Relaxed crystal structures

Sr2NiO4 (Cmce), relaxed in r2SCAN:
{"group": "Cmce", "cell": {"a": 12.463, "b": 5.33, "c": 5.33}, "sites": [["Ni", "4a", 0, 0, 0], ["Sr", "8d", 0.3562, 0, 0], ["O", "8d", 0.1542, 0, 0], ["O", "8f", 0, 0.2732, 0.2268]]}

Ca2NiO4 (Cmce), relaxed in r2SCAN:
{"group": "Cmce", "cell": {"a": 12.112, "b": 5.095, "c": 5.095}, "sites": [["Ca", "8d", 0.351, 0, 0], ["Ni", "4a", 0, 0, 0], ["O", "8d", 0.1593, 0, 0], ["O", "8f", 0, 0.194, 0.306]]}

Sr10Ni5O19 (C2/m), relaxed in r2SCAN:
{"group": "C2/m", "cell": {"a": 11.846, "b": 12.461, "c": 8.394, "beta": 134.23}, "sites": [["Ni", "4i", 0.2121, 0, 0.3173], ["Ni", "4i", 0.3943, 0, 0.095], ["Ni", "2c", 0, 0, 0.5], ["Sr", "8j", 0.197, 0.3581, 0.2992], ["Sr", "8j", 0.3983, 0.3527, 0.108], ["Sr", "4h", 0, 0.356, 0.5], ["O", "4i", 0.4143, 0, 0.604], ["O", "4i", 0.7961, 0, 0.2148], ["O", "4i", 0.2671, 0, 0.1588], ["O", "4i", 0.081, 0, 0.3656], ["O", "2b", 0, 0.5, 0], ["O", "8j", 0.1959, 0.1525, 0.2935], ["O", "8j", 0.3973, 0.1544, 0.0985], ["O", "4h", 0, 0.1558, 0.5]]}

Sr18Ni9O35 (Immm), relaxed in r2SCAN:
{"group": "Immm", "cell": {"a": 11.415, "b": 11.297, "c": 12.403}, "sites": [["Ni", "4e", 0.1744, 0, 0], ["Ni", "2b", 0, 0.5, 0.5], ["Ni", "8n", 0.1658, 0.3317, 0], ["Ni", "4h", 0, 0.1678, 0.5], ["Sr", "8m", 0.1665, 0, 0.3593], ["Sr", "4j", 0.5, 0, 0.3583], ["Sr", "16o", 0.168, 0.3331, 0.3575], ["Sr", "8l", 0, 0.1747, 0.1484], ["O", "4e", 0.3321, 0, 0], ["O", "4g", 0, 0.3431, 0], ["O", "8n", 0.3324, 0.3256, 0], ["O", "8n", 0.1475, 0.1614, 0], ["O", "4f", 0.1752, 0.5, 0], ["O", "4h", 0, 0.3345, 0.5], ["O", "2c", 0.5, 0.5, 0], ["O", "8m", 0.16, 0, 0.1516], ["O", "4j", 0.5, 0, 0.1551], ["O", "16o", 0.1669, 0.3322, 0.1555], ["O", "8l", 0, 0.1681, 0.3456]]}

Sr6Ni3O11 (Immm), relaxed in r2SCAN:
{"group": "Immm", "cell": {"a": 3.731, "b": 11.463, "c": 12.425}, "sites": [["Ni", "2a", 0, 0, 0], ["Ni", "4g", 0, 0.3336, 0], ["Sr", "4i", 0, 0, 0.3589], ["Sr", "8l", 0, 0.3293, 0.354], ["O", "4g", 0, 0.1546, 0], ["O", "2d", 0.5, 0, 0.5], ["O", "4h", 0, 0.1755, 0.5], ["O", "4i", 0, 0, 0.1526], ["O", "8l", 0, 0.3327, 0.1558]]}

Sr10Ni5O19 (Immm), relaxed in r2SCAN:
{"group": "Immm", "cell": {"a": 3.748, "b": 19.06, "c": 12.402}, "sites": [["Ni", "2a", 0, 0, 0], ["Ni", "4g", 0, 0.1993, 0], ["Ni", "4g", 0, 0.4002, 0], ["Sr", "4i", 0, 0, 0.3588], ["Sr", "8l", 0, 0.2017, 0.3595], ["Sr", "8l", 0, 0.3974, 0.3519], ["O", "4g", 0, 0.0932, 0], ["O", "4g", 0, 0.2957, 0], ["O", "2d", 0.5, 0, 0.5], ["O", "4h", 0, 0.3081, 0.5], ["O", "4h", 0, 0.1027, 0.5], ["O", "4i", 0, 0, 0.1523], ["O", "8l", 0, 0.1988, 0.1557], ["O", "8l", 0, 0.3997, 0.1547]]}

Sr14Ni7O27 (Immm), relaxed in r2SCAN+U:
{"group": "Immm", "cell": {"a": 3.793, "b": 26.812, "c": 12.361}, "sites": [["Ni", "2a", 0, 0, 0], ["Ni", "4g", 0, 0.1418, 0], ["Ni", "4g", 0, 0.285, 0], ["Ni", "4g", 0, 0.4283, 0], ["Sr", "4i", 0, 0, 0.3592], ["Sr", "8l", 0, 0.1436, 0.36], ["Sr", "8l", 0, 0.2867, 0.359], ["Sr", "8l", 0, 0.426, 0.3529], ["O", "4g", 0, 0.0666, 0], ["O", "4g", 0, 0.2124, 0], ["O", "4g", 0, 0.3566, 0], ["O", "2d", 0.5, 0, 0.5], ["O", "4h", 0, 0.3603, 0.5], ["O", "4h", 0, 0.2155, 0.5], ["O", "4h", 0, 0.0717, 0.5], ["O", "4i", 0, 0, 0.1531], ["O", "8l", 0, 0.1418, 0.157], ["O", "8l", 0, 0.2851, 0.1556], ["O", "8l", 0, 0.4281, 0.1555]]}

Sr14Ni7O27 (Immm), relaxed in r2SCAN:
{"group": "Immm", "cell": {"a": 3.755, "b": 26.688, "c": 12.387}, "sites": [["Ni", "2a", 0, 0, 0], ["Ni", "4g", 0, 0.1425, 0], ["Ni", "4g", 0, 0.286, 0], ["Ni", "4g", 0, 0.4288, 0], ["Sr", "4i", 0, 0, 0.3588], ["Sr", "8l", 0, 0.1442, 0.3593], ["Sr", "8l", 0, 0.2865, 0.358], ["Sr", "8l", 0, 0.4265, 0.3518], ["O", "4g", 0, 0.0666, 0], ["O", "4g", 0, 0.211, 0], ["O", "4g", 0, 0.3553, 0], ["O", "2d", 0.5, 0, 0.5], ["O", "4h", 0, 0.363, 0.5], ["O", "4h", 0, 0.2178, 0.5], ["O", "4h", 0, 0.0728, 0.5], ["O", "4i", 0, 0, 0.152], ["O", "8l", 0, 0.1419, 0.1556], ["O", "8l", 0, 0.2854, 0.1548], ["O", "8l", 0, 0.4285, 0.1546]]}

Sr14Ni7O27 (P321), relaxed in r2SCAN:
{"group": "P321", "cell": {"a": 9.511, "c": 8.044}, "sites": [["Sr", "6g", 0.0325, 0.6995, 0.2534], ["Sr", "3f", 0.3307, 0, 0.5], ["Sr", "3e", 0.3566, 0, 0], ["Sr", "2d", "1/3", "2/3", 0.7543], ["Ni", "2d", "1/3", "2/3", 0.103], ["Ni", "2d", "1/3", "2/3", 0.4081], ["Ni", "2c", 0, 0, 0.3421], ["Ni", "1a", 0, 0, 0], ["O", "6g", 0.8242, 0.509, 0.0227], ["O", "6g", 0.1643, 0.0147, 0.2011], ["O", "6g", 0.1703, 0.5209, 0.2547], ["O", "6g", 0.6839, 0.1777, 0.4681], ["O", "3f", 0.8532, 0, 0.5]]}

Sr14Ni7O27 (P3), relaxed in r2SCAN:
{"group": "P3", "cell": {"a": 9.51, "c": 8.05}, "sites": [["Sr", "3d", 0.0326, 0.6972, 0.2534], ["Sr", "3d", 0.6893, 0.0249, 0.7324], ["Sr", "3d", 0.3292, 0.0002, 0.4977], ["Sr", "3d", 0.365, -0.0043, -0.0166], ["Sr", "1a", 0, 0, -0.0086], ["Sr", "1c", "2/3", "1/3", 0.2374], ["Ni", "1a", 0, 0, 0.3397], ["Ni", "1a", 0, 0, 0.6427], ["Ni", "1b", "1/3", "2/3", 0.0849], ["Ni", "1b", "1/3", "2/3", 0.4034], ["Ni", "1b", "1/3", "2/3", 0.7295], ["Ni", "1c", "2/3", "1/3", 0.8893], ["Ni", "1c", "2/3", "1/3", 0.5845], ["O", "3d", 0.175, 0.0088, 0.2143], ["O", "3d", 0.0065, 0.1726, 0.7681], ["O", "3d", 0.8503, -0.0021, 0.4911], ["O", "3d", 0.4989, 0.8128, 0.9473], ["O", "3d", 0.188, 0.6796, 0.5453], ["O", "3d", 0.1727, 0.5238, 0.2454], ["O", "3d", 0.8273, 0.511, 0.0152], ["O", "3d", 0.6774, 0.1735, 0.4603], ["O", "3d", 0.522, 0.1741, 0.7377]]}
